Relaxed structures: Imma BaAg2(011) on P6/mmm TiB2(10-11)

4 cells of BaAg2(011) on 9 of TiB2(10-11), with [1-11] along [1-10-1]; the film is strained by +1.1% and −2.3% in the plane and +0.5% along its normal. The learned potential PET-MAD placed the film on the substrate, for up to three pairs of terminations. DFT then relaxed up to 6 Å on each side of the interface, with the rest of the substrate held and the rest of the film rigid, and the same atoms of each slab alone.

The interface (32 Ag, 108 B, 16 Ba and 54 Ti atoms), relaxed in r2SCAN+rVV10:
210
Lattice="-4.5396 -4.151 0 13.6189 -12.4531 0 0 0 35.84" pbc="T T F"
B 9.081 -14.838 6.75
B 4.542 -10.687 6.75
B 7.568 -10.687 6.75
B 10.595 -10.687 6.75
B 0.002 -6.536 6.75
B 3.028 -6.536 6.75
B 6.055 -6.536 6.75
B -1.511 -2.385 6.75
B 1.515 -2.385 6.75
Ti 6.054 -12.377 7.053
Ti 9.08 -12.377 7.053
Ti 12.107 -12.377 7.053
Ti 1.514 -8.226 7.053
Ti 4.54 -8.226 7.053
Ti 7.567 -8.226 7.053
Ti -3.026 -4.075 7.053
Ti 0.001 -4.075 7.053
Ti 3.027 -4.075 7.053
B 7.568 -14.211 7.213
B 10.594 -14.211 7.213
B 3.028 -10.06 7.213
B 6.055 -10.06 7.213
B 9.081 -10.06 7.213
B -1.511 -5.909 7.213
B 1.515 -5.909 7.213
B 4.541 -5.909 7.213
B 0.002 -1.758 7.213
B 7.567 -13.124 8.692
B 10.593 -13.124 8.692
B 3.027 -8.973 8.692
B 6.053 -8.973 8.692
B 9.08 -8.973 8.692
B -1.513 -4.822 8.692
B 1.514 -4.822 8.692
B 4.54 -4.822 8.692
B 0.001 -0.671 8.692
Ti 9.079 -14.917 9.056
Ti 4.54 -10.766 9.056
Ti 7.566 -10.766 9.056
Ti 10.593 -10.766 9.056
Ti 0 -6.615 9.056
Ti 3.027 -6.615 9.056
Ti 6.053 -6.615 9.056
Ti -1.513 -2.464 9.056
Ti 1.514 -2.464 9.056
B 6.053 -12.564 9.362
B 9.079 -12.564 9.362
B 12.105 -12.564 9.362
B 1.513 -8.413 9.362
B 4.539 -8.413 9.362
B 7.566 -8.413 9.362
B -3.027 -4.262 9.362
B 0 -4.262 9.362
B 3.026 -4.262 9.362
B 6.053 -11.471 10.735
B 9.079 -11.471 10.735
B 12.106 -11.471 10.735
B 1.513 -7.32 10.735
B 4.54 -7.32 10.735
B 7.566 -7.32 10.735
B -3.026 -3.169 10.735
B 0 -3.169 10.735
B 3.027 -3.169 10.735
Ti 7.566 -13.267 11.058
Ti 10.592 -13.267 11.058
Ti 3.026 -9.116 11.058
Ti 6.053 -9.116 11.058
Ti 9.079 -9.116 11.058
Ti -1.513 -4.965 11.058
Ti 1.513 -4.965 11.058
Ti 4.54 -4.965 11.058
Ti 0 -0.814 11.058
B 9.079 -15.066 11.397
B 4.54 -10.915 11.397
B 7.566 -10.915 11.397
B 10.592 -10.915 11.397
B 0 -6.764 11.397
B 3.026 -6.764 11.397
B 6.053 -6.764 11.397
B -1.513 -2.613 11.397
B 1.513 -2.613 11.397
B 9.079 -13.963 12.752
B 4.54 -9.812 12.752
B 7.566 -9.812 12.752
B 10.592 -9.812 12.752
B 0 -5.661 12.752
B 3.026 -5.661 12.752
B 6.053 -5.661 12.752
B -1.513 -1.51 12.752
B 1.513 -1.51 12.752
Ti 6.053 -11.616 13.096
Ti 9.078 -11.611 13.096
Ti 12.103 -11.612 13.091
Ti 1.514 -7.459 13.096
Ti 4.541 -7.459 13.095
Ti 7.566 -7.464 13.097
Ti -3.027 -3.311 13.089
Ti 0 -3.312 13.094
Ti 3.026 -3.312 13.091
B 7.564 -13.411 13.423
B 10.591 -13.407 13.416
B 3.025 -9.253 13.418
B 6.056 -9.257 13.421
B 9.078 -9.261 13.425
B -1.514 -5.107 13.421
B 1.514 -5.106 13.424
B 4.539 -5.105 13.423
B 0 -0.955 13.416
B 9.08 -16.467 14.784
B 4.538 -12.321 14.797
B 7.563 -12.315 14.787
B 10.59 -12.317 14.783
B 0.001 -8.158 14.787
B 3.028 -8.159 14.789
B 6.057 -8.167 14.796
B -1.514 -4.015 14.792
B 1.511 -4.011 14.793
Ti 9.079 -14.117 15.116
Ti 4.541 -9.963 15.092
Ti 7.568 -9.967 15.134
Ti 10.588 -9.964 15.139
Ti -0.003 -5.808 15.122
Ti 3.029 -5.803 15.141
Ti 6.054 -5.804 15.125
Ti -1.518 -1.662 15.104
Ti 1.513 -1.66 15.11
B 6.049 -11.761 15.477
B 9.077 -11.761 15.476
B 12.106 -11.757 15.459
B 1.515 -7.59 15.475
B 4.547 -7.601 15.473
B 7.565 -7.606 15.481
B -3.03 -3.452 15.468
B 3.023 -3.451 15.47
B -0.004 -3.449 15.472
B 7.57 -14.81 16.851
B 10.591 -14.812 16.888
B 3.033 -10.666 16.92
B 6.047 -10.68 16.921
B -1.516 -6.506 16.873
B 4.551 -6.493 16.863
B -0.003 -2.367 16.929
B 9.081 -10.714 16.957
B 1.507 -6.525 16.96
Ti 7.555 -12.495 17.065
Ti 10.606 -12.498 17.062
Ti 3.038 -8.325 17.069
Ti 6.054 -8.332 17.108
Ti 9.072 -8.344 17.1
Ti -1.519 -4.161 17.095
Ti 1.493 -4.166 17.092
Ti 4.548 -4.171 17.06
Ti -0.003 -0.034 17.079
B 4.545 -10.036 17.342
B -1.524 -1.768 17.423
B 1.511 -1.769 17.429
B 9.082 -14.208 17.469
B 7.567 -10.123 17.491
B 10.597 -10.127 17.532
B -0.012 -5.913 17.467
B 3.026 -5.936 17.521
B 6.072 -5.89 17.48
Ag 7.687 -15.254 19.23
Ag 4.598 -6.666 19.219
Ag -1.568 -5.582 19.499
Ag 2.894 -4.361 19.521
Ag -3.203 -3.149 19.541
Ag 7.39 -9.35 19.632
Ag 5.868 -13.165 19.697
Ba 9.135 -12.112 20.039
Ba 3.878 -10.412 19.968
Ba 1.251 -7.141 20.027
Ba -0.113 -2.07 20.02
Ag 5.688 -7.936 21.283
Ag 6.529 -11.587 22
Ag 2.204 -3.431 22.014
Ag 11.001 -14.022 22.183
Ag 1.958 -9.651 22.423
Ba 7.836 -15.069 22.779
Ba -1.267 -4.622 22.975
Ba 8.168 -8.815 23.213
Ba 3.372 -6.531 23.223
Ag 4.778 -9.702 23.278
Ag 0.183 -7.665 23.33
Ag 9.174 -12.044 23.397
Ag 0.143 -1.641 23.378
Ba 11.185 -13.725 25.641
Ba 6.645 -11.65 25.641
Ba 2.106 -9.574 25.641
Ba 2.106 -3.348 25.641
Ag 9.833 -10.598 25.776
Ag 5.293 -8.522 25.776
Ag 0.754 -6.447 25.776
Ag -3.786 -4.371 25.776
Ag 7.987 -14.839 26.742
Ag 7.987 -8.613 26.742
Ag 3.447 -6.537 26.742
Ag -1.093 -4.461 26.742
Ag 8.98 -12.546 28.058
Ag 4.44 -10.47 28.058
Ag 4.44 -4.244 28.058
Ag -0.1 -2.168 28.058
Ag 11.686 -12.613 28.685
Ag 7.147 -10.538 28.685
Ag 2.607 -8.462 28.685
Ag -1.933 -6.387 28.685
Ba 10.327 -9.511 29.133
Ba 5.788 -7.436 29.133
Ba 1.248 -5.36 29.133
Ba -3.291 -3.285 29.133

The strained slab of Imma BaAg2(011) alone (32 Ag and 16 Ba atoms), relaxed in r2SCAN+rVV10:
48
Lattice="-4.5396 -4.151 0 13.6189 -12.4531 0 0 0 22.4" pbc="T T F"
Ba 8.814 -12.85 6.54
Ba 4.274 -10.774 6.54
Ba 4.274 -4.548 6.54
Ba -0.266 -2.472 6.54
Ag 11.995 -11.823 6.984
Ag 7.455 -9.747 6.984
Ag 2.915 -7.672 6.984
Ag -1.624 -5.596 6.984
Ag 10.161 -9.817 7.612
Ag 5.621 -7.742 7.612
Ag 1.081 -5.666 7.612
Ag -3.458 -3.591 7.612
Ag 11.154 -13.748 8.923
Ag 6.615 -11.673 8.923
Ag 2.075 -9.597 8.923
Ag 2.075 -3.371 8.923
Ag 9.308 -11.762 9.904
Ag 4.769 -9.687 9.904
Ag 0.229 -7.611 9.904
Ag 0.229 -1.385 9.904
Ba 7.954 -14.867 10.03
Ba 7.954 -8.64 10.03
Ba 3.415 -6.565 10.03
Ba -1.125 -4.489 10.03
Ba 11.203 -13.662 12.368
Ba 6.663 -11.586 12.368
Ba 2.123 -9.511 12.368
Ba 2.123 -3.284 12.368
Ag 9.851 -10.534 12.504
Ag 5.311 -8.459 12.504
Ag 0.771 -6.383 12.504
Ag -3.768 -4.308 12.504
Ag 8.004 -14.776 13.469
Ag 8.004 -8.549 13.469
Ag 3.465 -6.474 13.469
Ag -1.075 -4.398 13.469
Ag 8.997 -12.483 14.786
Ag 4.458 -10.407 14.786
Ag 4.458 -4.181 14.786
Ag -0.082 -2.105 14.786
Ag 11.704 -12.55 15.412
Ag 7.164 -10.475 15.412
Ag 2.625 -8.399 15.412
Ag -1.915 -6.324 15.412
Ba 5.805 -13.599 15.86
Ba 5.805 -7.372 15.86
Ba 1.266 -5.297 15.86
Ba -3.274 -3.221 15.86
